Relaxed structures from a DFT study of the aqueous equilibrium [Zr(OH)4(H2O)2] + NH3 ⇌ [Zr(NH3)(OH)4(H2O)] + H2O

They can include metastable forms and fragments. Learned potentials proposed many of the starting structures.

A dissolved species (9 H, 1 N, 5 O and 1 Zr atoms, singlet), relaxed in B3LYP-D4 in a continuum of water:
16
pbc="F F F"
Zr 0.24 -0.699 0.063
N 0.888 1.641 0.138
H 1.089 1.966 1.087
H 0.148 2.249 -0.224
H 1.722 1.838 -0.422
O -1.698 0.342 -0.873
O -0.634 -2.529 -0.138
O 0.845 -0.513 -1.866
O 2.04 -1.196 0.843
O -0.736 -0.164 1.764
H -1.923 0.098 -1.785
H -2.521 0.258 -0.365
H -1.305 -2.895 0.454
H 0.776 0.21 -2.503
H 2.215 -1.273 1.791
H -1.147 0.666 2.038

A dissolved species (7 H, 1 N, 4 O and 1 Zr atoms, singlet), relaxed in B3LYP-D4 in a continuum of water:
13
pbc="F F F"
Zr 0.682 0.393 0.058
N -1.375 -0.903 0.006
H -1.973 -0.664 -0.79
H -1.946 -0.765 0.845
H -1.2 -1.911 -0.058
O -0.62 1.925 0.177
O 0.955 -0.488 -1.732
O 2.361 1.49 0.058
O 1.044 -0.677 1.711
H 0.51 -1.349 2.156
H 2.76 2.198 -0.464
H -1.586 1.885 0.206
H 0.386 -1.134 -2.172

A dissolved species (9 H, 1 N, 5 O and 1 Zr atoms, singlet), relaxed in B3LYP-D4 in a continuum of water:
16
pbc="F F F"
Zr -0.052 -0.795 -0.01
N 1.237 1.226 -0.43
H 0.804 2.058 -0.019
H 1.341 1.42 -1.43
H 2.183 1.173 -0.043
O -1.395 0.797 1.147
O 0.925 -0.742 1.768
O -1.35 -2.281 0.502
O 1.354 -1.826 -1.037
O -1.147 -0.07 -1.561
H 1.324 -1.972 -1.993
H 1.169 -0.023 2.365
H -1.842 1.491 0.636
H -1.378 0.828 -1.831
H -2.143 -2.518 0.003
H -1.03 1.234 1.933

A dissolved species (9 H, 1 N, 5 O and 1 Zr atoms, singlet), relaxed in B3LYP-D4 in a continuum of water:
16
pbc="F F F"
Zr 0.291 -0.601 0.125
N 0.895 1.734 0.123
H 0.993 2.109 1.07
H 0.185 2.306 -0.342
H 1.777 1.917 -0.363
O -1.673 0.293 -0.907
O -0.63 -2.405 0.086
O 0.926 -0.468 -1.808
O 2.054 -1.144 0.931
O -0.687 0.136 1.792
H -1.913 -0.048 -1.783
H -2.49 0.282 -0.383
H -1.529 -2.627 -0.19
H 0.843 0.226 -2.474
H 2.233 -1.222 1.878
H -1.273 -0.487 2.247

A dissolved species with 12 outer waters (33 H, 1 N, 17 O and 1 Zr atoms, singlet), relaxed in B3LYP-D4 in a continuum of water:
52
pbc="F F F"
Zr 0.252 -0.539 0.197
N 1.947 1.178 0.13
H 1.634 2.048 0.566
H 2.207 1.408 -0.832
H 2.807 0.903 0.612
O -0.841 1.107 1.379
O 0.936 -1.042 2.044
O -1.383 -1.773 0.3
O 1.538 -1.623 -0.914
O -0.565 0.574 -1.385
H 1.271 -2.249 -1.626
H 0.487 -0.905 2.904
H -1.352 1.787 0.88
H -0.999 1.433 -1.229
H -2.025 -1.73 -0.431
H -0.427 1.525 2.176
O -2.629 -1.453 2.703
H -3.334 -0.804 2.56
H -2.203 -1.567 1.811
O 3.081 1.807 3.307
H 3.405 2.453 2.66
H 3.334 0.922 2.935
O -2.747 -0.825 -2.147
H -2.481 -1.265 -2.98
H -1.936 -0.303 -1.901
O 4.154 -1.4 -0.259
H 3.208 -1.493 -0.554
H 4.513 -0.678 -0.795
O 0.636 -3.39 -2.859
H -0.02 -2.907 -3.418
H 1.328 -3.672 -3.476
O -1.188 -1.87 -4.278
H -1.351 -2.079 -5.21
H -0.656 -1.03 -4.276
O -4.34 1.302 -1.483
H -4.737 1.735 -2.254
H -3.866 0.513 -1.844
O -2.235 2.658 -0.372
H -3.054 2.258 -0.762
H -2.345 3.619 -0.423
O 0.376 2.001 3.599
H 1.363 1.956 3.495
H 0.182 2.875 3.969
O 3.573 -0.733 2.42
H 3.919 -0.914 1.517
H 2.597 -0.908 2.323
O 0.304 0.356 -3.891
H 0.003 0.498 -2.947
H 0.027 1.151 -4.37
O -0.592 -0.547 4.384
H -0.402 0.4 4.221
H -1.371 -0.77 3.822

A dissolved species with 12 outer waters (33 H, 1 N, 17 O and 1 Zr atoms, singlet), relaxed in B3LYP-D4 in a continuum of water:
52
pbc="F F F"
Zr -0.182 -0.843 -0.284
N 1.337 0.993 -0.042
H 1.706 1.093 0.906
H 0.911 1.891 -0.285
H 2.144 0.879 -0.659
O -1.69 0.696 0.504
O 0.305 -1.096 1.724
O -1.747 -2.176 -0.328
O 1.296 -1.99 -1.081
O -0.582 0.048 -2.105
H 1.327 -2.002 -2.059
H -0.316 -1.703 2.173
H -2.357 1.07 -0.134
H -0.693 1.009 -2.259
H -2.503 -1.983 -0.908
H -1.42 1.449 1.092
O -1.058 2.811 -2.313
H -0.97 3.372 -3.097
H -0.634 3.309 -1.568
O 0.697 1.034 3.387
H 0.532 0.237 2.817
H 1.662 1.198 3.29
O 0.83 -1.415 -3.892
H 1.541 -0.881 -4.277
H 0.301 -0.782 -3.338
O 3.849 -2.027 -0.278
H 4.283 -1.264 -0.689
H 2.911 -2.007 -0.62
O 3.439 1.171 2.875
H 3.374 0.2 2.663
H 4.015 1.225 3.652
O -3.417 1.73 -1.314
H -2.688 2.215 -1.765
H -3.516 0.906 -1.841
O 2.973 -1.427 2.28
H 3.365 -1.646 1.403
H 2 -1.369 2.103
O -3.156 -0.753 -2.571
H -3.348 -0.962 -3.497
H -2.19 -0.524 -2.54
O -0.019 4.121 -0.165
H -0.248 3.662 0.68
H 0.934 4.289 -0.12
O -1.97 -2.876 2.33
H -2.653 -2.344 2.765
H -2.044 -2.648 1.372
O -1.009 -4.795 -0.684
H -1.282 -3.853 -0.552
H -1.562 -5.296 -0.067
O -0.82 2.729 2.047
H -1.449 3.153 2.65
H -0.209 2.174 2.618
